Relaxed surfaces of Sc2Mn3Ir (C2/m)

Miller indices refer to the conventional cell with roughly a = 8.4 Å, b = 5.1 Å, c = 5.2 Å, beta = 123.4°. A slab's termination, or an adsorbate's site, needn't be the most stable one. Unless it was free, the lattice is the bulk crystal's, which may come from another functional.

A (001) slab (2 Ir, 6 Mn and 4 Sc atoms, net moment 4.9 μB), relaxed in RPBE with the first 6 atoms held:
12
Lattice="4.9718 0 0 -2.2867 4.4147 0 0 0 21.9792" pbc="T T F"
Sc 3.821 2.212 6.24
Ir 1.417 3.674 6.805
Sc 1.315 0.712 7.38
Mn 3.811 0.706 8.926
Mn 0.182 2.913 8.926
Mn 2.668 2.913 8.926
Sc 1.329 0.704 10.519
Ir -1.08 2.169 11.101
Sc 1.486 3.632 11.622
Mn 0.179 1.403 13.285
Mn 2.644 1.386 13.251
Mn -0.959 3.637 13.251

A (001) slab with H added as an adsorbate (1 H, 6 Ir, 18 Mn and 12 Sc atoms, net moment 14.9 μB), relaxed in RPBE with the first 18 atoms held:
37
Lattice="-7.2585 4.4147 0 -0.3984 -8.8294 0 0 0 21.9792" pbc="T T F"
Sc -1.549 -6.617 6.24
Sc -3.836 -2.203 6.24
Sc -6.123 2.212 6.24
Ir -3.953 -5.156 6.805
Ir -6.24 -0.741 6.805
Ir -1.268 -0.741 6.805
Sc -6.342 -3.703 7.38
Sc -1.37 -3.703 7.38
Sc -3.657 0.712 7.38
Mn -2.702 -5.916 8.926
Mn -3.845 -3.709 8.926
Mn -7.475 -1.502 8.926
Mn -4.989 -1.502 8.926
Mn -2.503 -1.502 8.926
Mn -6.132 0.706 8.926
Mn -1.16 0.706 8.926
Mn -7.275 2.913 8.926
Mn -4.79 2.913 8.926
Sc -6.33 -3.712 10.517
Sc -1.355 -3.712 10.517
Sc -3.643 0.706 10.517
Ir -1.476 -6.646 11.105
Ir -3.752 -2.254 11.108
Ir -6.063 2.16 11.105
Sc -3.893 -5.196 11.619
Sc -6.164 -0.787 11.613
Sc -1.205 -0.775 11.619
Mn -1.357 -5.189 13.227
Mn -7.303 1.385 13.227
Mn -6.338 -5.197 13.252
Mn -7.489 -3.009 13.293
Mn -5.031 -3.028 13.258
Mn -2.529 -2.998 13.26
Mn -3.653 -0.762 13.258
Mn -4.8 1.412 13.293
Mn -2.328 1.396 13.252
H -1.298 -3.746 14.395

A (001) slab with H added as an adsorbate (1 H, 6 Ir, 18 Mn and 12 Sc atoms, net moment 14.8 μB), relaxed in RPBE with the first 18 atoms held:
37
Lattice="-7.2585 4.4147 0 -0.3984 -8.8294 0 0 0 21.9792" pbc="T T F"
Mn -6.32 -5.198 6.217
Mn -1.348 -5.198 6.217
Mn -7.474 -3.014 6.179
Mn -5.004 -3.034 6.217
Mn -2.502 -3.014 6.179
Mn -3.635 -0.784 6.217
Mn -7.29 1.381 6.217
Mn -4.789 1.401 6.179
Mn -2.318 1.381 6.217
Sc -3.875 -5.203 7.827
Sc -6.162 -0.788 7.827
Sc -1.19 -0.788 7.827
Ir -1.468 -6.667 8.376
Ir -3.754 -2.252 8.376
Ir -6.041 2.162 8.376
Sc -6.319 -3.717 8.926
Sc -1.347 -3.717 8.926
Sc -3.634 0.698 8.926
Mn -1.54 -8.127 10.522
Mn -2.695 -5.914 10.543
Mn -3.824 -3.703 10.538
Mn -7.469 -1.522 10.54
Mn -4.98 -1.508 10.539
Mn -2.486 -1.515 10.535
Mn -6.111 0.707 10.537
Mn -7.282 2.91 10.538
Mn -4.781 2.904 10.537
Sc -6.33 -3.709 12.117
Sc -1.34 -3.696 12.079
Sc -3.615 0.693 12.063
Ir -3.927 -5.148 12.657
Ir -6.203 -0.737 12.657
Ir -1.199 -0.711 12.706
Sc -1.534 -6.62 13.223
Sc -3.768 -2.187 13.21
Sc -6.074 2.18 13.22
H -0.164 -0.037 13.916

A (001) slab with N added as an adsorbate (6 Ir, 18 Mn, 1 N and 12 Sc atoms, net moment 14.9 μB), relaxed in RPBE with the first 18 atoms held:
37
Lattice="-7.2585 4.4147 0 -0.3984 -8.8294 0 0 0 21.9792" pbc="T T F"
Sc -1.549 -6.617 6.24
Sc -3.836 -2.203 6.24
Sc -6.123 2.212 6.24
Ir -3.953 -5.156 6.805
Ir -6.24 -0.741 6.805
Ir -1.268 -0.741 6.805
Sc -6.342 -3.703 7.38
Sc -1.37 -3.703 7.38
Sc -3.657 0.712 7.38
Mn -2.702 -5.916 8.926
Mn -3.845 -3.709 8.926
Mn -7.475 -1.502 8.926
Mn -4.989 -1.502 8.926
Mn -2.503 -1.502 8.926
Mn -6.132 0.706 8.926
Mn -1.16 0.706 8.926
Mn -7.275 2.913 8.926
Mn -4.79 2.913 8.926
Sc -6.327 -3.719 10.522
Sc -3.636 0.707 10.522
Sc -1.362 -3.708 10.554
Ir -1.471 -6.671 11.093
Ir -3.772 -2.242 11.101
Ir -6.039 2.167 11.093
Sc -6.18 -0.777 11.614
Sc -3.854 -5.176 11.655
Sc -1.204 -0.819 11.655
Mn -6.335 -5.187 13.247
Mn -5.06 -3.004 13.238
Mn -3.688 -0.748 13.238
Mn -2.335 1.389 13.247
Mn -1.295 -5.267 13.296
Mn -7.502 -3.029 13.265
Mn -7.204 1.365 13.296
Mn -4.789 1.433 13.265
Mn -2.632 -2.935 13.37
N -1.292 -3.75 14.28

A (001) slab (6 Ir, 18 Mn and 12 Sc atoms, net moment 15 μB), relaxed in RPBE with the first 18 atoms held:
36
Lattice="-7.2585 4.4147 0 -0.3984 -8.8294 0 0 0 21.9792" pbc="T T F"
Sc -1.549 -6.617 6.24
Sc -3.836 -2.203 6.24
Sc -6.123 2.212 6.24
Ir -3.953 -5.156 6.805
Ir -6.24 -0.741 6.805
Ir -1.268 -0.741 6.805
Sc -6.342 -3.703 7.38
Sc -1.37 -3.703 7.38
Sc -3.657 0.712 7.38
Mn -2.702 -5.916 8.926
Mn -3.845 -3.709 8.926
Mn -7.475 -1.502 8.926
Mn -4.989 -1.502 8.926
Mn -2.503 -1.502 8.926
Mn -6.132 0.706 8.926
Mn -1.16 0.706 8.926
Mn -7.275 2.913 8.926
Mn -4.79 2.913 8.926
Sc -6.328 -3.711 10.519
Sc -1.355 -3.712 10.518
Sc -3.643 0.703 10.519
Ir -1.475 -6.662 11.099
Ir -3.761 -2.248 11.099
Ir -6.049 2.166 11.099
Sc -3.882 -5.199 11.621
Sc -6.168 -0.784 11.624
Sc -1.197 -0.784 11.621
Mn -6.329 -5.195 13.248
Mn -2.326 1.387 13.248
Mn -1.357 -5.193 13.254
Mn -7.476 -3.012 13.285
Mn -5.007 -3.031 13.252
Mn -2.501 -3.015 13.287
Mn -3.64 -0.782 13.252
Mn -7.298 1.386 13.254
Mn -4.791 1.402 13.285
